Relaxed point defects in Sc6TeO12 (R-3)

Each is one defect in a periodic cell, named by the atoms that it adds and removes. Nearby atoms may have rearranged, and its site needn't be the most stable one. Unless it was free, the lattice is the bulk crystal's, which may come from another functional.

Mg in place of one Sc atom (MgO72Sc35Te6, charge -1), loosely relaxed in r2SCAN:
114
Lattice="0 -10.6842 -2.9118 -9.2528 -5.3421 2.9118 -9.2528 0 -8.7353" pbc="T T T"
O -10.86 -10.445 -10.633
O -12.749 -11.819 -9.285
O -8.485 -7.085 -9.277
Sc -14.706 -11.354 -8.964
Sc -10.081 -3.347 -8.966
Sc -10.57 -7.08 -8.924
Sc -11.398 -10.402 -8.483
Sc -7.991 -8.961 -8.472
O -10.375 -12.243 -8.202
O -16.601 -10.89 -8.189
O -7.349 -10.883 -8.2
O -10.04 -8.946 -8.228
O -11.972 -2.877 -8.194
O -17.491 -14.756 -7.713
O -13.308 -9.528 -7.72
O -15.488 -7.766 -7.717
O -6.238 -7.773 -7.716
O -12.867 -6.75 -7.718
O -8.652 -1.508 -7.713
O -14.868 -14.631 -6.863
O -14.48 -11.855 -6.859
O -7.645 -5.581 -6.855
O -9.838 -3.828 -6.856
O -12.274 -13.597 -6.845
O -10.262 -6.608 -6.823
O -8.475 -12.431 -6.372
O -11.194 -10.521 -6.393
O -17.372 -9.138 -6.374
O -8.16 -9.122 -6.366
O -13.096 -4.433 -6.379
O -6.519 -2.461 -6.375
Sc -10.57 -12.393 -6.065
Sc -16.351 -10.969 -6.051
Sc -7.143 -10.916 -6.068
Sc -15.184 -4.395 -6.054
Sc -5.941 -4.393 -6.059
Sc -11.725 -2.96 -6.051
Mg -10.105 -8.747 -6.036
Te -13.884 -13.355 -5.825
Te -18.501 -5.341 -5.823
Te -9.251 -5.344 -5.823
Sc -13.021 -9.997 -5.599
Sc -3.804 -10.013 -5.595
Sc -16.017 -7.734 -5.596
Sc -6.816 -7.731 -5.605
Sc -12.515 -6.321 -5.606
Sc -8.416 -2 -5.598
O -15.005 -9.56 -5.281
O -5.764 -9.551 -5.28
O -11.958 -8.236 -5.286
O -14.639 -6.268 -5.289
O -5.405 -6.265 -5.279
O -13.291 -14.867 -4.796
O -12.884 -12.094 -4.787
O -10.851 -5.08 -4.79
O -8.237 -4.053 -4.809
O -8.599 -6.774 -4.748
O -10.268 -11.949 -3.942
O -7.646 -10.933 -3.937
O -9.827 -9.154 -3.932
O -5.638 -3.939 -3.942
O -5.225 -1.157 -3.936
O -13.103 -9.764 -3.453
O -3.858 -9.766 -3.46
O -6.527 -7.811 -3.453
O -12.742 -6.463 -3.468
O -3.499 -6.472 -3.456
Sc -11.714 -8.295 -3.178
Sc -10.086 -14.019 -3.145
Sc -5.95 -9.735 -3.147
Sc -2.476 -8.298 -3.137
Sc -14.705 -6.008 -3.149
Sc -5.466 -6.017 -3.15
Te -9.258 -10.672 -2.922
Te -4.628 -2.669 -2.917
Sc -6.78 -13.071 -2.682
Sc -12.57 -11.636 -2.683
Sc -3.309 -11.635 -2.679
Sc -8.429 -7.348 -2.694
Sc -11.402 -5.056 -2.686
Sc -2.146 -5.071 -2.679
Sc -7.932 -3.618 -2.689
O -11.979 -13.563 -2.363
O -5.399 -11.604 -2.365
O -10.386 -6.879 -2.364
O -1.133 -6.895 -2.357
O -7.346 -5.544 -2.359
O -10.02 -3.592 -2.362
O -8.664 -12.185 -1.886
O -10.858 -10.449 -1.882
O -8.235 -9.422 -1.879
O -4.027 -4.179 -1.889
O -6.222 -2.447 -1.877
O -3.615 -1.402 -1.887
O -9.844 -14.518 -1.032
O -5.644 -9.28 -1.033
O -3.034 -8.255 -1.034
O -12.278 -8.249 -1.035
O -5.221 -6.502 -1.031
O -1.001 -1.27 -1.032
O -6.53 -13.149 -0.549
O -8.483 -7.092 -0.548
O -11.16 -5.132 -0.544
O -1.9 -5.137 -0.546
O -8.124 -3.794 -0.543
Sc -10.576 -7.061 -0.235
Sc -7.105 -5.621 -0.233
Te -4.63 -8.014 -0.006
Sc -8.423 -12.685 0.236
Sc -7.937 -8.964 0.227
Sc -3.79 -4.673 0.228
O -10.027 -8.934 0.541
O -5.754 -4.216 0.544
O -7.647 -5.582 1.881

Mg in place of one Sc atom (MgO72Sc35Te6, charge +1), loosely relaxed in r2SCAN:
114
Lattice="0 -10.6842 -2.9118 -9.2528 -5.3421 2.9118 -9.2528 0 -8.7353" pbc="T T T"
O -10.823 -10.372 -10.607
O -12.727 -11.78 -9.28
O -8.443 -7.108 -9.31
Sc -14.698 -11.332 -8.969
Sc -10.088 -3.331 -8.954
Sc -10.499 -7.026 -8.928
Sc -7.66 -8.979 -8.73
Te -13.861 -8.022 -8.714
Sc -11.42 -10.418 -8.462
O -10.387 -12.227 -8.19
O -16.591 -10.871 -8.204
O -11.982 -2.87 -8.183
O -7.289 -10.897 -8.12
O -9.702 -9.071 -8.09
O -17.417 -14.757 -7.798
O -13.334 -9.551 -7.694
O -15.49 -7.778 -7.727
O -6.213 -7.792 -7.683
O -12.902 -6.735 -7.676
O -8.661 -1.487 -7.703
O -12.277 -13.584 -6.851
O -8.726 -9.021 -6.919
O -9.834 -3.835 -6.852
O -14.919 -14.604 -6.828
O -14.486 -11.854 -6.836
O -10.31 -6.618 -6.832
O -7.645 -5.633 -6.844
O -8.495 -12.466 -6.382
O -11.2 -10.458 -6.391
O -17.381 -9.132 -6.364
O -13.118 -4.406 -6.359
O -6.538 -2.463 -6.369
Sc -10.58 -12.36 -6.053
Sc -16.356 -10.941 -6.062
Sc -15.215 -4.393 -6.072
Sc -11.727 -2.953 -6.053
Sc -6.996 -11.19 -6.021
Sc -5.954 -4.379 -6.043
Te -13.854 -13.338 -5.81
Mg -10.259 -8.627 -5.808
Te -9.267 -5.363 -5.829
Sc -13.055 -9.998 -5.575
Sc -3.832 -9.985 -5.61
Sc -16.026 -7.723 -5.604
Sc -6.782 -7.617 -5.623
Sc -12.559 -6.288 -5.587
Sc -8.43 -2.004 -5.596
O -5.899 -9.539 -5.383
O -15.025 -9.555 -5.26
O -5.402 -6.274 -5.278
O -14.664 -6.245 -5.267
O -12.058 -8.211 -5.226
O -13.279 -14.851 -4.799
O -12.864 -12.077 -4.781
O -8.646 -6.866 -4.802
O -10.851 -5.094 -4.787
O -8.229 -4.096 -4.814
O -7.683 -10.897 -3.99
O -5.163 -1.192 -3.955
O -10.293 -11.924 -3.931
O -9.836 -9.128 -3.895
O -5.618 -3.957 -3.92
O -3.893 -9.741 -3.485
O -6.533 -7.798 -3.487
O -13.119 -9.769 -3.416
O -3.486 -6.48 -3.441
O -12.745 -6.446 -3.441
Sc -5.985 -9.72 -3.154
Sc -10.09 -14.022 -3.144
Sc -11.758 -8.276 -3.121
Sc -2.464 -8.311 -3.122
Sc -14.698 -6.039 -3.147
Sc -5.451 -6.031 -3.124
Te -9.257 -10.671 -2.918
Te -4.6 -2.693 -2.904
Sc -6.767 -13.085 -2.681
Sc -12.528 -11.628 -2.669
Sc -3.313 -11.619 -2.692
Sc -8.44 -7.365 -2.694
Sc -11.398 -5.054 -2.674
Sc -2.137 -5.07 -2.671
Sc -7.972 -3.661 -2.686
O -11.979 -13.561 -2.356
O -5.403 -11.598 -2.382
O -10.389 -6.87 -2.355
O -7.345 -5.567 -2.363
O -10.04 -3.573 -2.354
O -1.121 -6.892 -2.349
O -8.644 -12.19 -1.913
O -10.836 -10.453 -1.856
O -8.194 -9.433 -1.896
O -4.034 -4.182 -1.854
O -6.252 -2.369 -1.937
O -3.635 -1.397 -1.876
O -5.572 -9.272 -1.064
O -9.841 -14.511 -1.039
O -12.25 -8.282 -1
O -5.175 -6.522 -1.034
O -1.046 -1.257 -1.009
O -2.906 -8.304 -0.896
O -6.511 -13.134 -0.557
O -8.492 -7.1 -0.555
O -8.118 -3.803 -0.555
O -1.882 -5.157 -0.522
O -11.186 -5.128 -0.53
Sc -10.572 -7.05 -0.226
Sc -7.099 -5.644 -0.239
Sc -8.411 -12.65 0.189
Sc -7.951 -8.953 0.234
Sc -3.795 -4.68 0.253
O -5.76 -4.225 0.536
O -10.03 -8.926 0.564
O -7.66 -5.622 1.857
Te -9.25 -5.341 2.889

Mg in place of one Sc atom (MgO72Sc35Te6, charge +3), loosely relaxed in r2SCAN:
114
Lattice="0 -10.6842 -2.9118 -9.2528 -5.3421 2.9118 -9.2528 0 -8.7353" pbc="T T T"
O -10.886 -10.391 -10.664
O -12.763 -11.786 -9.317
O -8.516 -7.123 -9.262
Sc -14.736 -11.343 -8.98
Sc -10.103 -3.317 -8.951
Sc -10.6 -7.06 -8.905
Sc -11.467 -10.286 -8.666
Sc -7.877 -8.991 -8.505
O -16.629 -10.905 -8.17
O -7.307 -10.915 -8.191
O -9.963 -8.977 -8.21
O -12.007 -2.882 -8.189
O -10.459 -12.037 -8.06
O -17.483 -14.765 -7.716
O -13.351 -9.592 -7.732
O -15.493 -7.776 -7.707
O -6.176 -7.786 -7.702
O -12.843 -6.804 -7.694
O -8.722 -1.489 -7.683
O -14.909 -14.636 -6.865
O -12.283 -13.598 -6.889
O -7.693 -5.568 -6.859
O -14.461 -11.827 -6.81
O -10.345 -6.582 -6.766
O -9.857 -3.756 -6.789
O -8.507 -12.43 -6.356
O -17.406 -9.119 -6.361
O -8.063 -9.136 -6.393
O -13.074 -4.435 -6.356
O -6.571 -2.444 -6.392
O -11.159 -9.878 -6.2
Sc -16.453 -10.951 -6.056
Sc -7.09 -10.981 -6.061
Sc -15.218 -4.396 -6.052
Sc -10.573 -12.458 -5.986
Sc -6.007 -4.357 -6.036
Sc -11.746 -2.883 -6.046
Te -13.868 -13.41 -5.849
Mg -9.734 -8.392 -5.808
Te -9.266 -5.301 -5.8
Sc -13.326 -10.24 -5.683
Sc -12.518 -6.236 -5.678
Sc -3.782 -10.028 -5.611
O -11.81 -8.747 -5.562
Sc -16.08 -7.672 -5.609
Sc -6.717 -7.734 -5.607
Sc -8.467 -1.954 -5.583
O -5.743 -9.564 -5.292
O -15.093 -9.549 -5.28
O -14.614 -6.273 -5.302
O -5.374 -6.232 -5.307
O -13.274 -14.952 -4.867
O -12.785 -12.14 -4.856
O -8.651 -6.836 -4.806
O -10.85 -5.075 -4.755
O -8.217 -4.056 -4.795
O -10.302 -11.87 -3.969
O -7.65 -10.921 -3.952
O -5.179 -1.184 -3.965
O -9.773 -9.072 -3.867
O -5.643 -3.938 -3.941
O -13.133 -9.761 -3.551
O -12.666 -6.674 -3.603
O -3.863 -9.76 -3.481
O -6.515 -7.796 -3.48
O -3.483 -6.467 -3.481
Sc -14.663 -6.066 -3.165
Sc -10.073 -14.016 -3.126
Sc -5.953 -9.731 -3.145
Sc -2.481 -8.295 -3.144
Sc -5.443 -6.006 -3.139
Sc -11.667 -8.42 -2.98
Te -9.233 -10.657 -2.921
Te -4.629 -2.68 -2.909
Sc -6.785 -13.075 -2.687
Sc -12.534 -11.636 -2.702
Sc -3.33 -11.638 -2.724
Sc -8.413 -7.369 -2.677
Sc -11.382 -5.132 -2.688
Sc -2.155 -5.061 -2.669
Sc -7.911 -3.625 -2.689
O -11.974 -13.557 -2.383
O -5.412 -11.601 -2.377
O -7.338 -5.555 -2.36
O -10.055 -3.577 -2.38
O -10.383 -6.905 -2.326
O -1.158 -6.89 -2.332
O -8.715 -12.206 -1.917
O -10.868 -10.384 -1.916
O -8.199 -9.444 -1.864
O -4.058 -4.196 -1.881
O -6.235 -2.408 -1.899
O -3.603 -1.414 -1.903
O -9.817 -14.493 -1.027
O -5.654 -9.275 -1.042
O -12.262 -8.305 -0.997
O -3.012 -8.322 -0.978
O -5.18 -6.501 -1.01
O -1.035 -1.247 -1.016
O -6.548 -13.145 -0.552
O -8.123 -3.804 -0.562
O -8.482 -7.1 -0.542
O -11.135 -5.122 -0.544
O -1.905 -5.138 -0.517
Sc -10.564 -7.054 -0.191
Sc -7.103 -5.633 -0.231
Te -9.258 -16.016 -0.005
Te -4.652 -8.033 0.004
Sc -8.453 -12.703 0.223
Sc -7.956 -8.967 0.237
Sc -3.815 -4.674 0.214
O -10.038 -8.93 0.564
O -5.766 -4.221 0.565
O -7.646 -5.635 1.908

Mg in place of one Sc atom (MgO72Sc35Te6, atomic moments summing to 0.9 μB), loosely relaxed in r2SCAN:
114
Lattice="0 -10.6842 -2.9118 -9.2528 -5.3421 2.9118 -9.2528 0 -8.7353" pbc="T T T"
O -10.857 -10.434 -10.623
O -12.757 -11.827 -9.292
O -8.481 -7.098 -9.281
Sc -14.718 -11.36 -8.974
Sc -10.074 -3.333 -8.965
Sc -10.559 -7.04 -8.922
Te -13.869 -8.019 -8.735
Sc -7.842 -8.962 -8.552
Sc -11.43 -10.44 -8.496
O -10.386 -12.251 -8.202
O -16.607 -10.893 -8.194
O -7.343 -10.9 -8.199
O -9.933 -9.019 -8.226
O -11.974 -2.88 -8.2
O -17.491 -14.758 -7.719
O -13.301 -9.534 -7.708
O -15.477 -7.764 -7.721
O -6.215 -7.751 -7.708
O -12.849 -6.754 -7.714
O -8.664 -1.512 -7.716
O -12.275 -13.61 -6.859
O -14.482 -11.861 -6.87
O -7.637 -5.598 -6.851
O -9.834 -3.843 -6.864
O -14.907 -14.62 -6.841
O -10.248 -6.637 -6.83
O -8.486 -12.438 -6.38
O -11.148 -10.473 -6.415
O -17.367 -9.14 -6.372
O -8.197 -9.121 -6.431
O -13.104 -4.434 -6.38
O -6.525 -2.467 -6.382
Sc -10.573 -12.392 -6.065
Sc -16.345 -10.966 -6.056
Sc -7.129 -10.969 -6.077
Sc -15.187 -4.398 -6.061
Sc -5.933 -4.39 -6.06
Sc -11.724 -2.974 -6.062
Mg -10.101 -8.698 -5.93
Te -13.87 -13.348 -5.832
Te -9.247 -5.353 -5.824
Sc -13.014 -9.98 -5.592
Sc -3.815 -10.005 -5.604
Sc -16.018 -7.732 -5.602
Sc -6.808 -7.688 -5.613
Sc -12.528 -6.315 -5.599
Sc -8.424 -2.014 -5.606
O -14.996 -9.561 -5.285
O -5.805 -9.539 -5.308
O -11.962 -8.225 -5.265
O -14.642 -6.265 -5.284
O -5.395 -6.27 -5.287
O -13.291 -14.855 -4.799
O -12.851 -12.078 -4.818
O -8.609 -6.798 -4.757
O -10.852 -5.089 -4.805
O -8.239 -4.063 -4.811
O -7.659 -10.926 -3.959
O -10.285 -11.928 -3.941
O -9.815 -9.134 -3.904
O -5.631 -3.945 -3.944
O -5.228 -1.161 -3.94
O -3.874 -9.757 -3.469
O -6.528 -7.804 -3.465
O -12.741 -6.457 -3.461
O -3.491 -6.472 -3.459
O -13.099 -9.763 -3.448
Sc -11.719 -8.284 -3.154
Sc -14.701 -6.023 -3.152
Sc -10.087 -14.017 -3.146
Sc -5.969 -9.731 -3.148
Sc -2.477 -8.3 -3.138
Sc -5.457 -6.021 -3.147
Te -9.253 -10.672 -2.919
Te -4.626 -2.672 -2.918
Sc -6.779 -13.082 -2.691
Sc -12.544 -11.632 -2.688
Sc -3.32 -11.636 -2.691
Sc -8.43 -7.354 -2.689
Sc -11.401 -5.051 -2.686
Sc -2.142 -5.068 -2.681
Sc -7.937 -3.631 -2.69
O -11.979 -13.562 -2.366
O -5.408 -11.604 -2.374
O -10.383 -6.867 -2.361
O -1.134 -6.895 -2.351
O -7.338 -5.55 -2.357
O -10.026 -3.58 -2.363
O -8.668 -12.196 -1.901
O -10.848 -10.442 -1.873
O -8.207 -9.434 -1.883
O -4.022 -4.177 -1.887
O -6.232 -2.443 -1.891
O -3.629 -1.395 -1.888
O -9.844 -14.514 -1.028
O -5.619 -9.28 -1.037
O -2.978 -8.284 -0.989
O -12.275 -8.242 -1.031
O -5.19 -6.509 -1.033
O -1.016 -1.262 -1.032
O -6.536 -13.156 -0.556
O -8.483 -7.098 -0.548
O -11.171 -5.128 -0.543
O -1.89 -5.142 -0.537
O -8.127 -3.804 -0.547
Sc -10.576 -7.055 -0.234
Sc -7.102 -5.631 -0.236
Sc -8.427 -12.682 0.218
Sc -7.937 -8.963 0.229
Sc -3.797 -4.677 0.224
O -10.026 -8.931 0.548
O -5.756 -4.224 0.539
O -7.647 -5.589 1.883
Te -9.252 -5.344 2.905

Mg in place of one Sc atom (MgO72Sc35Te6, charge +2, atomic moments summing to 0.9 μB), loosely relaxed in r2SCAN:
114
Lattice="0 -10.6842 -2.9118 -9.2528 -5.3421 2.9118 -9.2528 0 -8.7353" pbc="T T T"
O -10.887 -10.395 -10.663
O -12.769 -11.791 -9.316
O -8.513 -7.124 -9.254
Sc -14.739 -11.343 -8.979
Sc -10.11 -3.324 -8.951
Sc -10.593 -7.059 -8.912
Sc -11.478 -10.293 -8.668
Sc -7.888 -8.988 -8.487
O -16.627 -10.903 -8.17
O -7.307 -10.914 -8.196
O -9.99 -8.986 -8.221
O -12.005 -2.879 -8.187
O -10.457 -12.04 -8.063
O -17.493 -14.764 -7.712
O -13.353 -9.588 -7.732
O -15.495 -7.775 -7.706
O -6.168 -7.786 -7.702
O -12.847 -6.797 -7.697
O -8.718 -1.487 -7.682
O -14.903 -14.636 -6.87
O -12.28 -13.598 -6.891
O -7.69 -5.563 -6.864
O -14.454 -11.821 -6.807
O -10.333 -6.58 -6.772
O -9.858 -3.755 -6.79
O -8.502 -12.43 -6.354
O -17.41 -9.119 -6.362
O -8.067 -9.125 -6.397
O -13.072 -4.437 -6.353
O -6.566 -2.449 -6.389
O -11.148 -9.85 -6.211
Sc -16.452 -10.953 -6.057
Sc -7.098 -10.957 -6.064
Sc -15.217 -4.395 -6.054
Sc -10.566 -12.465 -5.988
Sc -5.992 -4.37 -6.034
Sc -11.745 -2.884 -6.047
Te -13.864 -13.41 -5.851
Mg -9.727 -8.383 -5.805
Te -9.257 -5.3 -5.803
Sc -13.319 -10.223 -5.669
Sc -12.518 -6.241 -5.677
Sc -3.779 -10.024 -5.604
O -11.809 -8.717 -5.585
Sc -6.717 -7.753 -5.6
Sc -16.079 -7.679 -5.605
Sc -8.46 -1.957 -5.579
O -15.092 -9.55 -5.283
O -5.732 -9.575 -5.29
O -14.619 -6.274 -5.307
O -5.387 -6.241 -5.3
O -13.269 -14.95 -4.866
O -12.779 -12.134 -4.861
O -8.647 -6.832 -4.803
O -10.845 -5.082 -4.759
O -8.213 -4.055 -4.794
O -10.291 -11.877 -3.973
O -5.18 -1.186 -3.965
O -7.651 -10.918 -3.948
O -9.778 -9.079 -3.868
O -5.641 -3.939 -3.936
O -13.126 -9.759 -3.556
O -12.673 -6.67 -3.602
O -3.852 -9.764 -3.473
O -6.518 -7.806 -3.47
O -3.488 -6.464 -3.474
Sc -5.942 -9.735 -3.153
Sc -2.482 -8.293 -3.153
Sc -14.667 -6.068 -3.166
Sc -10.079 -14.015 -3.129
Sc -5.455 -6.016 -3.146
Sc -11.673 -8.425 -2.99
Te -9.235 -10.659 -2.916
Te -4.631 -2.679 -2.904
Sc -6.786 -13.075 -2.681
Sc -12.559 -11.623 -2.696
Sc -3.338 -11.642 -2.72
Sc -8.415 -7.37 -2.676
Sc -11.381 -5.142 -2.692
Sc -2.154 -5.066 -2.664
Sc -7.908 -3.624 -2.686
O -11.977 -13.549 -2.388
O -5.415 -11.603 -2.375
O -7.343 -5.555 -2.362
O -10.054 -3.583 -2.386
O -10.385 -6.913 -2.328
O -1.155 -6.896 -2.332
O -8.711 -12.203 -1.908
O -10.872 -10.39 -1.915
O -8.208 -9.441 -1.858
O -4.052 -4.193 -1.878
O -6.234 -2.414 -1.892
O -3.601 -1.413 -1.903
O -9.825 -14.497 -1.03
O -5.653 -9.276 -1.04
O -12.264 -8.303 -0.998
O -3.018 -8.319 -0.983
O -5.188 -6.502 -1.015
O -1.031 -1.253 -1.016
O -8.126 -3.798 -0.56
O -6.548 -13.146 -0.546
O -8.479 -7.1 -0.538
O -11.132 -5.125 -0.548
O -1.907 -5.14 -0.518
Sc -10.56 -7.054 -0.196
Sc -7.107 -5.628 -0.236
Te -9.259 -16.016 -0.008
Te -4.654 -8.028 0.005
Sc -8.45 -12.698 0.23
Sc -7.956 -8.967 0.237
Sc -3.808 -4.67 0.214
O -10.04 -8.932 0.561
O -5.765 -4.223 0.565
O -7.646 -5.628 1.906
